Relaxed structures from a DFT study of these cases:
- a 2-atom Ir cluster on α-cristobalite SiO2(101) with 2.4 OSiMe3 and 2.4 OH per nm²
- a single Ir adatom on α-cristobalite SiO2(101) with 2.4 OSiMe3 and 2.4 OH per nm²
- a 3-atom Ir cluster on α-cristobalite SiO2(101) with 2.4 OSiMe3 and 2.4 OH per nm²
- a 4-atom Ir cluster on α-cristobalite SiO2(101) with 2.4 OSiMe3 and 2.4 OH per nm²
- a 5-atom Ir cluster on α-cristobalite SiO2(101) with 2.4 OSiMe3 and 2.4 OH per nm²
- a 6-atom Ir cluster on α-cristobalite SiO2(101) with 2.4 OSiMe3 and 2.4 OH per nm²

They can include metastable forms and reference structures, such as a clean host or a free molecule. Learned potentials proposed many of the starting structures, and made any amorphous part.

A slab (C12H48Ir6O64Si36, net moment 6 μB), relaxed in r2SCAN+rVV10 with the first 40 atoms held:
166
Lattice="12.8567 0 0 -2.0524 12.6918 0 0 0 30.6" pbc="T T F"
H 7.08 2.814 2
H 3.353 5.987 2
H -0.375 9.16 2
H 8.755 12.333 2
H 1.73 0.184 2.474
H 10.859 3.357 2.474
H 7.132 6.53 2.474
H 3.405 9.703 2.474
O 5.86 1.102 3.332
O 2.133 4.275 3.332
O 11.262 7.448 3.332
O 7.535 10.621 3.332
Si 6.589 2.542 3.355
Si 2.862 5.715 3.355
Si -0.866 8.888 3.355
Si 8.264 12.061 3.355
Si 2.254 0.294 3.843
O 9.266 0.518 3.774
Si 11.383 3.467 3.843
O 5.539 3.691 3.774
Si 7.656 6.64 3.843
O 1.812 6.864 3.774
Si 3.929 9.813 3.843
O 10.942 10.037 3.774
O 0 2.816 3.898
O 9.129 5.989 3.898
O 5.402 9.162 3.898
O 1.675 12.335 3.898
Si 5.232 0.017 4.345
O 2.383 1.84 4.29
Si 1.505 3.19 4.345
O 11.512 5.013 4.29
Si 10.634 6.363 4.345
O 7.785 8.186 4.29
Si 6.907 9.536 4.345
O 4.058 11.358 4.29
O 7.806 2.577 4.414
O 4.078 5.75 4.414
O 0.351 8.923 4.414
O 9.48 12.096 4.414
Si 9.102 1.723 4.831
Si 5.377 4.893 4.848
Si 1.646 8.066 4.843
O 10.41 2.671 4.867
O 6.681 5.848 4.865
O 2.957 9.011 4.867
Si 10.779 11.232 4.857
O -0.776 12.191 4.867
O 5.266 0.634 5.834
O 1.581 3.84 5.82
O 10.678 6.987 5.839
O 6.918 10.162 5.846
O 8.859 1.121 6.3
O 5.196 4.304 6.339
O 1.395 7.483 6.324
O 10.609 10.624 6.352
O 0.332 2.008 7.177
Si 4.763 0.264 7.326
Si 1.048 3.451 7.287
O 9.426 5.206 7.269
Si 10.179 6.635 7.332
O 5.737 8.344 7.286
Si 6.427 9.805 7.345
O 2.039 11.486 7.277
O 11.023 0.585 7.705
Si 9.546 1.23 7.749
O 3.546 6.929 7.726
O 3.68 1.369 7.786
Si 5.795 4.396 7.837
O -0.051 4.531 7.761
Si 2.062 7.564 7.79
O 9.152 7.773 7.837
Si -1.62 10.771 7.84
O 7.292 3.792 7.905
O -0.15 10.129 7.938
O 5.358 10.878 7.909
Si 12.502 0.977 8.214
O 9.698 2.769 8.229
O 6.016 0.342 8.339
Si 8.821 4.125 8.312
O 5.878 5.934 8.348
Si 5.013 7.3 8.29
O 2.191 9.079 8.331
O -1.527 12.327 8.254
O 2.247 3.473 8.361
O 11.413 6.626 8.374
O 7.674 9.843 8.374
Si 1.378 10.488 8.377
O 8.627 0.408 8.769
Si 3.528 2.592 8.826
O 4.841 3.54 8.811
Si -0.157 5.749 8.815
O 1.154 6.694 8.802
Si 8.936 8.983 8.884
O 10.26 9.96 8.882
Si 5.238 12.19 8.859
O 12.46 1.652 9.708
H 12.065 2.529 9.8
O 8.985 4.651 9.836
O 4.963 7.893 9.8
O 1.543 11.22 9.791
H 4.499 8.723 9.949
H 8.337 5.271 10.185
O 3.287 2.038 10.311
O -0.317 5.129 10.297
O 8.732 8.438 10.377
O 5.088 11.81 10.413
H 7.324 2.272 10.557
H 6.669 6.162 10.592
H 1.005 11.001 10.59
H -0.389 8.08 10.741
H 10.752 7.615 10.843
H 5.691 1.742 10.945
Ir 10.418 10.97 11.136
H 9.701 0.92 11.23
H 3.458 4.979 11.25
H 6.328 9.927 11.155
C 6.71 1.793 11.326
C -1.155 7.588 11.368
H 0.726 3.321 11.505
C 7.054 6.386 11.587
Si 7.405 0.11 11.735
Ir 0.631 0.411 11.73
H 4.956 4.146 11.655
Si 3.074 2.593 11.848
Si -0.507 5.893 11.769
Si 7.862 8.065 11.763
C 3.906 4.257 11.938
H 7.708 5.583 11.939
H 1.8 6.727 11.947
C 9.229 0.364 12.042
C 6.618 9.402 12.063
H 7.706 12.096 12.144
H 6.726 2.444 12.204
H 10.211 4.781 12.244
H 6.178 6.37 12.242
Ir -0.584 9.849 12.174
C 1.262 2.734 12.25
H -1.306 8.081 12.385
H 4.23 0.518 12.501
H 5.713 8.997 12.522
C 1.105 6.228 12.628
H 0.532 1.892 12.669
C 11.175 4.848 12.754
H 7.051 10.131 12.752
H 11.554 3.829 12.866
H 3.87 4.686 12.942
H 3.574 11.55 12.928
Ir 0.349 11.952 12.869
H 9.366 0.933 12.967
H 1.604 5.358 13.046
C 3.853 1.401 13.052
H 1.218 3.285 13.2
H 9.639 7.087 13.213
C 8.971 7.948 13.243
C 4.543 11.983 13.195
Ir 9.849 11.938 13.274
H 0.905 6.928 13.447
H 9.562 8.854 13.407
H 4.721 1.786 13.592
H 5.168 11.177 13.579
H 3.134 1.089 13.842
H 11.015 5.253 13.756
H 6.435 -0.001 14.01
H 8.32 7.82 14.116
Ir -1.256 10.884 14.33

A slab (C12H48Ir6O64Si36, net moment 2 μB), relaxed in r2SCAN+rVV10 with the first 40 atoms held:
166
Lattice="12.8567 0 0 -2.0524 12.6918 0 0 0 30.6" pbc="T T F"
H 7.08 2.814 2
H 3.353 5.987 2
H -0.375 9.16 2
H 8.755 12.333 2
H 1.73 0.184 2.474
H 10.859 3.357 2.474
H 7.132 6.53 2.474
H 3.405 9.703 2.474
O 5.86 1.102 3.332
O 2.133 4.275 3.332
O 11.262 7.448 3.332
O 7.535 10.621 3.332
Si 6.589 2.542 3.355
Si 2.862 5.715 3.355
Si -0.866 8.888 3.355
Si 8.264 12.061 3.355
Si 2.254 0.294 3.843
O 9.266 0.518 3.774
Si 11.383 3.467 3.843
O 5.539 3.691 3.774
Si 7.656 6.64 3.843
O 1.812 6.864 3.774
Si 3.929 9.813 3.843
O 10.942 10.037 3.774
O 0 2.816 3.898
O 9.129 5.989 3.898
O 5.402 9.162 3.898
O 1.675 12.335 3.898
Si 5.232 0.017 4.345
O 2.383 1.84 4.29
Si 1.505 3.19 4.345
O 11.512 5.013 4.29
Si 10.634 6.363 4.345
O 7.785 8.186 4.29
Si 6.907 9.536 4.345
O 4.058 11.358 4.29
O 7.806 2.577 4.414
O 4.078 5.75 4.414
O 0.351 8.923 4.414
O 9.48 12.096 4.414
Si 9.106 1.722 4.833
Si 5.373 4.891 4.85
Si 1.65 8.071 4.829
O 10.411 2.673 4.866
O 6.681 5.841 4.865
O 2.953 9.023 4.864
Si 10.778 11.229 4.852
O -0.78 12.195 4.865
O 5.237 0.651 5.845
O 1.538 3.827 5.832
O 10.711 6.958 5.848
O 6.939 10.149 5.844
O 8.901 1.109 6.303
O 5.14 4.305 6.335
O 1.422 7.481 6.304
O 10.6 10.58 6.32
O 9.293 5.242 7.217
O 5.547 8.426 7.218
O 1.803 11.633 7.232
Si 4.664 0.347 7.328
O 0.182 2.124 7.268
Si 0.963 3.546 7.309
Si 10.082 6.65 7.303
Si 6.365 9.821 7.323
O 9.068 7.832 7.683
Si 9.476 1.302 7.793
O 3.661 1.498 7.847
Si 5.719 4.451 7.839
O -0.055 4.713 7.751
Si 2.024 7.66 7.784
Si -1.729 10.747 7.842
O 5.371 11.006 7.782
O 10.935 0.618 7.93
O 7.185 3.778 7.906
O 3.462 6.945 7.882
O -0.243 10.126 8.026
O -1.579 12.333 8.133
Si 12.464 0.986 8.246
O 9.634 2.855 8.186
O 2.206 9.219 8.191
Si 8.703 4.174 8.28
O 5.857 6.004 8.272
Si 4.975 7.361 8.292
Si 1.285 10.534 8.287
O 5.846 0.243 8.421
O 2.133 3.519 8.41
O 7.543 9.75 8.415
O 11.211 6.606 8.467
O 8.457 0.571 8.785
Si -0.238 5.904 8.834
O 0.967 6.973 8.777
O 10.119 9.982 8.832
Si 5.18 12.21 8.842
Si 3.444 2.704 8.918
O 4.728 3.693 8.859
Si 8.873 8.938 8.85
O 5.018 8.082 9.739
O 12.536 1.544 9.805
O 8.683 4.761 9.787
O 1.433 11.195 9.806
H 0.444 2.076 10.071
H 9.515 4.925 10.239
H 2.322 11.355 10.155
H 8.124 11.713 10.187
O 8.72 8.225 10.273
O 3.118 2.248 10.416
O -0.269 5.357 10.351
O 5.091 11.739 10.374
H 5.255 7.547 10.502
H 2.859 5.113 10.553
H 2.508 6.84 10.734
H 6.019 2.504 10.825
H 7.705 10.149 10.887
H 5.843 0.749 10.97
H 6.626 6.107 10.968
C 7.785 11.208 11.097
C 2.445 5.867 11.223
H 8.457 1.724 11.282
H 10.603 6.258 11.298
Ir 10.725 12.621 11.324
Ir -0.057 11.373 11.428
C 5.653 1.696 11.465
Si 6.183 11.937 11.645
Si 0.677 5.57 11.708
Si 8.513 7.543 11.768
Si 3.867 1.932 11.915
C 6.853 6.682 11.87
H -0.445 7.731 11.904
H 8.558 11.344 11.865
C 8.679 1.016 12.082
H 3.064 5.906 12.12
C 9.855 6.279 12.091
H 6.053 7.391 12.106
H 9.44 5.277 12.225
H 9.762 1.036 12.252
H 0.711 3.16 12.316
H 6.232 1.711 12.387
H 4.477 4.286 12.445
Ir -0.25 9.322 12.633
H 6.878 5.972 12.701
C 0.233 7.119 12.693
C 0.319 4.087 12.775
H 5.28 9.965 12.808
H 12.092 3.976 12.877
H 8.199 1.375 12.993
C 3.91 3.499 12.951
H 10.375 6.536 13.014
H 1.198 7.559 12.991
H 9.489 9.43 13.025
C 5.383 11.026 13.05
Ir 2.901 0.254 13.08
C 8.592 8.801 13.13
H 2.939 3.887 13.248
H 7.719 9.45 13.184
H 4.381 11.419 13.236
Ir 0.686 1.047 13.342
Ir -1.585 11.262 13.328
H -0.356 6.905 13.59
H 0.75 4.19 13.772
H 4.449 3.237 13.866
H 5.954 11.114 13.977
H 5.435 0.571 14.144
H 8.674 8.267 14.082
C 4.458 0.172 14.421
H 2.515 11.832 14.773
H 4.073 0.767 15.262

A slab (C12H48Ir6O64Si36, net moment 2 μB), relaxed in PBEsol with the first 40 atoms held:
166
Lattice="12.8567 0 0 -2.0524 12.6918 0 0 0 30.6" pbc="T T F"
H 7.08 2.814 2
H 3.353 5.987 2
H -0.375 9.16 2
H 8.755 12.333 2
H 1.73 0.184 2.474
H 10.859 3.357 2.474
H 7.132 6.53 2.474
H 3.405 9.703 2.474
O 5.86 1.102 3.332
O 2.133 4.275 3.332
O 11.262 7.448 3.332
O 7.535 10.621 3.332
Si 6.589 2.542 3.355
Si 2.862 5.715 3.355
Si -0.866 8.888 3.355
Si 8.264 12.061 3.355
Si 2.254 0.294 3.843
O 9.266 0.518 3.774
Si 11.383 3.467 3.843
O 5.539 3.691 3.774
Si 7.656 6.64 3.843
O 1.812 6.864 3.774
Si 3.929 9.813 3.843
O 10.942 10.037 3.774
O 0 2.816 3.898
O 9.129 5.989 3.898
O 5.402 9.162 3.898
O 1.675 12.335 3.898
Si 5.232 0.017 4.345
O 2.383 1.84 4.29
Si 1.505 3.19 4.345
O 11.512 5.013 4.29
Si 10.634 6.363 4.345
O 7.785 8.186 4.29
Si 6.907 9.536 4.345
O 4.058 11.358 4.29
O 7.806 2.577 4.414
O 4.078 5.75 4.414
O 0.351 8.923 4.414
O 9.48 12.096 4.414
Si 9.11 1.724 4.845
O 10.416 2.679 4.881
Si 5.377 4.891 4.85
O 6.685 5.848 4.884
Si 1.649 8.066 4.85
O 2.964 9.013 4.883
Si 10.783 11.23 4.866
O -0.772 12.196 4.883
O 5.278 0.654 5.841
O 10.687 7.006 5.847
O 1.571 3.789 5.853
O 6.863 10.148 5.864
O 8.922 1.136 6.336
O 5.16 4.277 6.333
O 1.407 7.47 6.336
O 10.612 10.594 6.352
O 9.546 5.132 7.222
O 2.089 11.466 7.232
Si 4.814 0.246 7.345
Si 10.231 6.595 7.35
O 0.479 1.941 7.378
Si 1.135 3.416 7.368
O 5.792 8.325 7.425
Si 6.463 9.798 7.403
O 7.364 3.733 7.727
O 3.596 6.871 7.687
O 11.12 0.612 7.755
Si 9.633 1.239 7.788
Si 5.868 4.349 7.787
O 0.03 4.497 7.849
Si 2.12 7.543 7.787
O -0.068 10.039 7.838
Si -1.565 10.653 7.833
O 3.73 1.327 7.888
O 9.128 7.631 7.941
O 5.414 10.839 8.073
O 9.734 2.763 8.34
Si 8.846 4.11 8.268
O 5.992 5.883 8.312
Si 5.046 7.207 8.331
O 2.293 9.059 8.335
O 7.797 9.87 8.32
Si 1.437 10.451 8.33
O -1.475 12.183 8.343
O 6.084 0.325 8.351
Si 12.604 0.877 8.358
O 2.394 3.521 8.383
O 11.473 6.611 8.398
O 8.721 0.383 8.798
O 4.994 3.49 8.841
O 1.224 6.696 8.839
Si 3.636 2.599 8.884
Si -0.089 5.744 8.866
Si 8.992 8.945 8.889
O 10.378 9.785 8.865
Si 5.304 12.212 8.943
O 1.522 11.25 9.723
O 8.815 4.746 9.776
O 12.547 1.424 9.893
H 8.19 5.481 9.906
O 4.925 7.612 9.9
H 4.151 8.134 10.248
O 3.416 2.142 10.418
O -0.243 5.197 10.385
O 8.647 8.502 10.41
H 0.091 0.816 10.541
O 5.162 12.011 10.549
H 7.759 2.547 10.592
H 1.504 10.793 10.609
H -0.534 8.088 10.848
H 10.114 0.952 11.015
H 10.63 7.66 11.016
H 6.119 2.091 11.095
H 5.654 9.31 11.052
H 3.41 5.138 11.328
H 6.604 6.292 11.271
C 7.177 2.079 11.401
C 11.581 7.556 11.56
Si 7.791 0.351 11.746
H 0.727 3.024 11.672
C 9.661 0.355 11.82
H 4.959 4.433 11.827
H 8.033 12.032 11.756
Si 3.194 2.733 11.944
H 10.057 4.565 11.854
Si -0.685 5.809 11.853
Si 7.836 8.353 11.851
C 6.332 9.465 11.931
H 6.598 10.529 11.934
C 3.881 4.456 12.055
H 8.161 5.888 12.089
C 7.308 6.584 12.068
Ir 0.253 9.319 12.136
H 7.294 2.72 12.291
H 1.686 6.305 12.325
H 1.171 1.443 12.382
C 1.399 2.531 12.393
Ir 4.026 8.94 12.397
H 4.38 0.643 12.466
H 11.444 8.075 12.547
C 10.877 4.698 12.58
H 9.981 0.785 12.785
H 11.304 3.703 12.786
Ir -1.01 11.137 12.819
Ir 2.286 10.443 12.85
C 0.803 5.931 13.013
H 6.768 6.477 13.024
H 5.844 9.28 12.963
H 9.57 9.783 12.96
C 4.164 1.593 13.102
H 3.754 4.895 13.058
Ir 1.941 7.936 13.116
C 8.945 8.912 13.248
Ir 0.947 12.325 13.26
H 5.181 1.907 13.387
H 1.182 2.889 13.413
H 4.051 12.2 13.429
C 5.129 12.45 13.413
H 1.14 4.981 13.453
H 10.471 5.099 13.522
H 9.621 8.118 13.597
H 5.66 11.55 13.759
H 0.543 6.587 13.9
H 3.651 1.412 14.1
H 8.333 9.225 14.11
H 7.356 0.551 14.16

A slab (C12H48Ir6O64Si36), relaxed in rev-vdW-DF2 with the first 40 atoms held:
166
Lattice="12.8567 0 0 -2.0524 12.6918 0 0 0 30.6" pbc="T T F"
H 7.08 2.814 2
H 3.353 5.987 2
H -0.375 9.16 2
H 8.755 12.333 2
H 1.73 0.184 2.474
H 10.859 3.357 2.474
H 7.132 6.53 2.474
H 3.405 9.703 2.474
O 5.86 1.102 3.332
O 2.133 4.275 3.332
O 11.262 7.448 3.332
O 7.535 10.621 3.332
Si 6.589 2.542 3.355
Si 2.862 5.715 3.355
Si -0.866 8.888 3.355
Si 8.264 12.061 3.355
Si 2.254 0.294 3.843
O 9.266 0.518 3.774
Si 11.383 3.467 3.843
O 5.539 3.691 3.774
Si 7.656 6.64 3.843
O 1.812 6.864 3.774
Si 3.929 9.813 3.843
O 10.942 10.037 3.774
O 0 2.816 3.898
O 9.129 5.989 3.898
O 5.402 9.162 3.898
O 1.675 12.335 3.898
Si 5.232 0.017 4.345
O 2.383 1.84 4.29
Si 1.505 3.19 4.345
O 11.512 5.013 4.29
Si 10.634 6.363 4.345
O 7.785 8.186 4.29
Si 6.907 9.536 4.345
O 4.058 11.358 4.29
O 7.806 2.577 4.414
O 4.078 5.75 4.414
O 0.351 8.923 4.414
O 9.48 12.096 4.414
Si 9.108 1.721 4.851
O 10.418 2.677 4.891
Si 5.375 4.888 4.857
O 6.687 5.847 4.894
Si 1.647 8.062 4.859
O 2.965 9.011 4.893
Si 10.781 11.226 4.875
O -0.771 12.194 4.893
O 5.278 0.666 5.838
O 10.688 7.015 5.848
O 1.571 3.804 5.851
O 6.866 10.163 5.864
O 8.908 1.118 6.337
O 5.147 4.264 6.337
O 1.4 7.451 6.343
O 10.61 10.571 6.357
O 9.535 5.115 7.19
O 2.078 11.446 7.19
Si 4.792 0.237 7.332
O 0.457 1.929 7.334
Si 10.21 6.588 7.342
Si 1.111 3.412 7.356
O 5.783 8.295 7.36
Si 6.437 9.784 7.392
O 11.113 0.568 7.748
O 7.355 3.696 7.725
O 3.586 6.83 7.712
Si 9.626 1.205 7.789
Si 5.858 4.321 7.794
O -0.007 4.486 7.839
Si 2.111 7.515 7.801
Si -1.571 10.629 7.846
O 3.688 1.307 7.869
O 9.095 7.621 7.928
O -0.072 10.006 7.869
O 5.364 10.807 8.066
Si 8.846 4.088 8.247
Si 12.605 0.861 8.333
O 9.735 2.737 8.339
O 5.994 5.86 8.322
Si 5.054 7.195 8.311
O 2.302 9.039 8.337
O 7.753 9.855 8.345
Si 1.447 10.437 8.315
O -1.463 12.169 8.334
O 6.056 0.319 8.352
O 2.361 3.511 8.39
O 11.441 6.6 8.411
O 8.704 0.343 8.79
O 4.971 3.461 8.839
Si 3.603 2.574 8.879
Si -0.12 5.724 8.873
O 1.201 6.676 8.854
Si 8.96 8.927 8.897
O 10.349 9.774 8.876
Si 5.272 12.187 8.939
O 8.817 4.759 9.744
O 1.585 11.279 9.685
O 12.562 1.439 9.861
H 8.203 5.507 9.852
O 4.971 7.681 9.864
H 4.174 8.149 10.216
O 3.375 2.107 10.413
H 7.573 2.52 10.444
O -0.275 5.16 10.391
O 8.62 8.457 10.415
H 0.064 0.819 10.524
H 1.517 10.855 10.578
O 5.139 12 10.55
H 10.623 7.642 10.897
H -0.523 8.039 10.865
H 10.041 1.233 11.08
H 5.997 2.039 11.09
H 3.158 5.178 11.094
H 5.689 9.448 11.104
H 6.521 6.244 11.154
C 7.071 2.086 11.319
H 8.051 12.191 11.425
H 4.777 4.591 11.525
C 11.526 7.531 11.506
H 0.636 3.122 11.618
Si 7.762 0.392 11.714
C 9.646 0.451 11.744
H 9.925 4.529 11.789
C 3.719 4.579 11.83
Si -0.798 5.77 11.839
Si 7.797 8.27 11.849
Si 3.106 2.818 11.887
C 7.164 6.52 12.002
C 6.375 9.493 11.976
H 6.729 10.528 12.05
H 7.981 5.791 12.103
Ir 0.244 9.373 12.128
H 7.225 2.784 12.159
H 1.064 1.534 12.302
C 1.302 2.614 12.329
C 10.733 4.657 12.523
H 1.518 6.275 12.5
H 11.338 8.056 12.467
Ir 3.979 8.986 12.478
H 4.4 0.842 12.645
Ir -1.089 11.239 12.627
H 11.156 3.661 12.733
H 9.998 0.664 12.767
H 3.645 5.087 12.805
H 6.541 6.446 12.909
Ir 2.188 10.539 12.928
H 5.88 9.28 12.984
C 0.611 5.911 13.098
H 9.524 9.567 13.142
C 4.076 1.807 13.167
Ir 1.953 8.014 13.253
C 8.896 8.674 13.312
Ir 0.822 12.434 13.253
H 1.093 2.958 13.354
H 4.062 12.267 13.434
C 5.132 12.536 13.414
H 5.035 2.214 13.524
H 10.314 5.053 13.462
H 0.911 4.991 13.61
H 9.557 7.842 13.592
H 5.687 11.67 13.799
H 0.265 6.624 13.883
H 7.336 0.675 14.123
H 3.488 1.635 14.11
H 8.258 8.89 14.184

A slab (C12H48Ir6O64Si36, net moment 6 μB), relaxed in PBEsol with the first 40 atoms held:
166
Lattice="12.8567 0 0 -2.0524 12.6918 0 0 0 30.6" pbc="T T F"
H 7.08 2.814 2
H 3.353 5.987 2
H -0.375 9.16 2
H 8.755 12.333 2
H 1.73 0.184 2.474
H 10.859 3.357 2.474
H 7.132 6.53 2.474
H 3.405 9.703 2.474
O 5.86 1.102 3.332
O 2.133 4.275 3.332
O 11.262 7.448 3.332
O 7.535 10.621 3.332
Si 6.589 2.542 3.355
Si 2.862 5.715 3.355
Si -0.866 8.888 3.355
Si 8.264 12.061 3.355
Si 2.254 0.294 3.843
O 9.266 0.518 3.774
Si 11.383 3.467 3.843
O 5.539 3.691 3.774
Si 7.656 6.64 3.843
O 1.812 6.864 3.774
Si 3.929 9.813 3.843
O 10.942 10.037 3.774
O 0 2.816 3.898
O 9.129 5.989 3.898
O 5.402 9.162 3.898
O 1.675 12.335 3.898
Si 5.232 0.017 4.345
O 2.383 1.84 4.29
Si 1.505 3.19 4.345
O 11.512 5.013 4.29
Si 10.634 6.363 4.345
O 7.785 8.186 4.29
Si 6.907 9.536 4.345
O 4.058 11.358 4.29
O 7.806 2.577 4.414
O 4.078 5.75 4.414
O 0.351 8.923 4.414
O 9.48 12.096 4.414
Si 9.103 1.72 4.843
O 10.415 2.67 4.884
Si 5.38 4.892 4.859
O 6.687 5.849 4.881
Si 1.649 8.066 4.854
O 2.963 9.014 4.883
Si 10.781 11.232 4.868
O -0.77 12.192 4.883
O 1.569 3.823 5.842
O 10.691 6.987 5.845
O 5.271 0.604 5.857
O 6.943 10.16 5.856
O 8.841 1.115 6.317
O 1.398 7.495 6.347
O 5.192 4.308 6.359
O 10.602 10.628 6.371
O 0.361 1.998 7.265
Si 1.072 3.452 7.338
O 9.461 5.196 7.3
Si 10.197 6.637 7.348
O 5.739 8.351 7.292
Si 4.792 0.275 7.375
Si 6.451 9.805 7.363
O 2.043 11.505 7.4
O 11.037 0.558 7.67
O 3.561 6.928 7.739
Si 9.564 1.224 7.758
O 3.725 1.407 7.818
O -0.03 4.534 7.833
Si 2.079 7.58 7.815
O 9.145 7.768 7.832
O 7.314 3.786 7.896
Si 5.819 4.41 7.853
Si -1.632 10.754 7.87
O 5.382 10.896 7.913
O -0.153 10.109 7.953
O 9.735 2.763 8.241
Si 12.488 0.96 8.274
Si 8.841 4.114 8.34
Si 5.028 7.308 8.313
O -1.536 12.302 8.34
O 6.055 0.362 8.39
O 2.285 3.496 8.408
O 5.92 5.953 8.369
O 11.435 6.665 8.396
O 2.216 9.092 8.382
O 7.678 9.831 8.426
Si 1.355 10.481 8.461
O 8.67 0.414 8.827
O 1.18 6.716 8.848
Si 3.571 2.616 8.885
O 4.882 3.578 8.87
Si -0.143 5.78 8.865
Si 8.943 8.949 8.924
O 10.266 9.931 8.923
Si 5.278 12.189 8.896
O 12.349 1.594 9.78
O 4.974 7.893 9.834
H 12.045 2.518 9.854
O 8.979 4.6 9.884
O 1.445 11.133 9.932
H 4.491 8.726 9.967
H 8.31 5.213 10.243
O 3.371 2.041 10.37
O -0.327 5.215 10.37
O 8.751 8.343 10.401
O 5.13 11.754 10.447
H 6.688 6.092 10.584
H 0.787 10.968 10.659
H 7.442 2.23 10.814
H 11.011 7.835 10.902
H -0.067 8.198 11.01
H 5.767 1.701 11.109
Ir 10.435 11.06 11.229
H 6.303 9.836 11.281
H 9.762 0.749 11.428
H 0.709 3.165 11.444
C 6.787 1.701 11.525
C -0.944 7.742 11.522
C 7.078 6.288 11.597
H 3.652 4.855 11.686
Si 7.893 7.963 11.798
Si 5.37 12.669 11.835
Si 3.015 2.456 11.941
H 7.736 5.471 11.94
Si -0.436 5.959 11.865
Ir 0.443 0.539 12.054
H 5.044 3.847 12.144
H 1.951 6.581 12.107
C 9.253 0.176 12.217
C 1.183 2.491 12.181
C 6.633 9.275 12.166
C 3.97 4.017 12.326
H 10.233 4.874 12.301
H 6.193 6.253 12.254
H 7.667 11.843 12.28
H 3.611 0.064 12.438
Ir -0.694 9.942 12.444
H 6.786 2.282 12.463
H -1.168 8.138 12.596
H 5.746 8.818 12.633
C 1.2 6.072 12.731
C 11.2 4.939 12.824
H 11.6 3.914 12.913
H 7.075 9.983 12.887
H 3.457 11.537 12.945
C 3.671 1.07 13.042
H 1.591 5.084 13.01
H 9.349 0.716 13.175
H 0.97 2.897 13.189
H 9.729 6.994 13.194
C 4.494 11.789 13.22
H 4.742 1.096 13.294
C 9.02 7.83 13.266
Ir 9.508 11.851 13.312
H 3.841 4.324 13.376
Ir 0.063 12.079 13.351
H 12.262 0.764 13.453
H 9.582 8.766 13.451
H 5.011 10.852 13.474
H 1.073 6.667 13.652
H 11.037 5.324 13.843
H 3.14 1.103 14.039
H 8.38 7.644 14.147
H 4.469 12.413 14.128
Ir -1.63 10.826 14.523
